Relaxed surfaces of BaLa2Mn2O7 (I4/mmm)

Miller indices refer to the conventional cell with roughly a = 3.9 Å, c = 20.8 Å. A slab's termination, or an adsorbate's site, needn't be the most stable one. Unless it was free, the lattice is the bulk crystal's, which may come from another functional.

A (001) slab (1 Ba, 2 La, 2 Mn and 7 O atoms, net moment 8 μB), relaxed in RPBE with the first 2 atoms held:
12
Lattice="3.9996 0 0 0 3.9996 0 0 0 24.1995" pbc="T T F"
O 2 2 11.994
La 0 0 12.498
Mn 0 0 7.98
O 2 0 8.11
O 0 2 8.11
La 2 2 9.57
O 0 0 10.225
O 2 0 14.114
O 0 2 14.114
Mn 2 2 14.223
Ba 0 0 16.155
O 2 2 16.176

A (001) slab with O added as an adsorbate (2 Ba, 4 La, 4 Mn and 15 O atoms, net moment 14 μB), relaxed in RPBE with the first 14 atoms held:
25
Lattice="3.9996 3.9996 0 -3.9996 3.9996 0 0 0 24.1995" pbc="T T F"
Ba 0 0 6.794
O -2 2 6.773
O 2 2 6.773
Ba 0 4 6.794
Mn -2 2 8.727
Mn 2 2 8.727
O 0 2 8.835
O -2 4 8.835
O 2 4 8.835
O 0 5.999 8.835
La 0 0 10.452
La 0 4 10.452
O -2 2 10.955
O 2 2 10.955
O 0.023 3.998 12.735
O 3.902 4.017 12.661
La -1.94 1.952 13.381
La -1.953 6.027 13.381
O 0.039 1.96 14.823
O -2.026 3.992 14.788
O 0.038 6.042 14.813
O 2.034 3.991 14.85
Mn 0.043 3.989 15.015
Mn -3.925 3.982 15.246
O -3.933 3.99 16.842

A (001) slab with CO added as an adsorbate (2 Ba, 1 C, 4 La, 4 Mn and 15 O atoms, net moment 14.3 μB), relaxed in RPBE with the first 14 atoms held:
26
Lattice="3.9996 3.9996 0 -3.9996 3.9996 0 0 0 24.1995" pbc="T T F"
Ba 0 0 6.794
O -2 2 6.773
O 2 2 6.773
Ba 0 4 6.794
Mn -2 2 8.727
Mn 2 2 8.727
O 0 2 8.835
O -2 4 8.835
O 2 4 8.835
O 0 5.999 8.835
La 0 0 10.452
La 0 4 10.452
O -2 2 10.955
O 2 2 10.955
O 0.004 3.999 12.703
O -0.002 0.001 12.809
La 2.001 2.001 13.368
La 1.997 5.999 13.368
O -0.001 2.038 14.765
O -2.046 4.001 14.819
O 2.045 4.001 14.822
O -0.001 5.962 14.769
Mn -0.002 4 14.941
Mn 3.999 3.999 14.937
C 0.001 0.003 16.829
O 0.003 0.005 17.981

A (001) slab (2 Ba, 4 La, 4 Mn and 14 O atoms, net moment 16 μB), relaxed in RPBE with the first 14 atoms held:
24
Lattice="3.9996 3.9996 0 -3.9996 3.9996 0 0 0 24.1995" pbc="T T F"
Ba 0 0 6.794
O -2 2 6.773
O 2 2 6.773
Ba 0 4 6.794
Mn -2 2 8.727
Mn 2 2 8.727
O 0 2 8.835
O -2 4 8.835
O 2 4 8.835
O 0 5.999 8.835
La 0 0 10.452
La 0 4 10.452
O -2 2 10.955
O 2 2 10.955
O 0.006 4.001 12.729
O 3.997 4 12.734
La -1.997 2.001 13.374
La 2.002 2.001 13.374
O 0.002 2.005 14.835
O -2.001 4 14.837
O 2.005 4.001 14.844
O 0.002 5.996 14.837
Mn -3.997 4 14.962
Mn 0.001 4.001 14.967
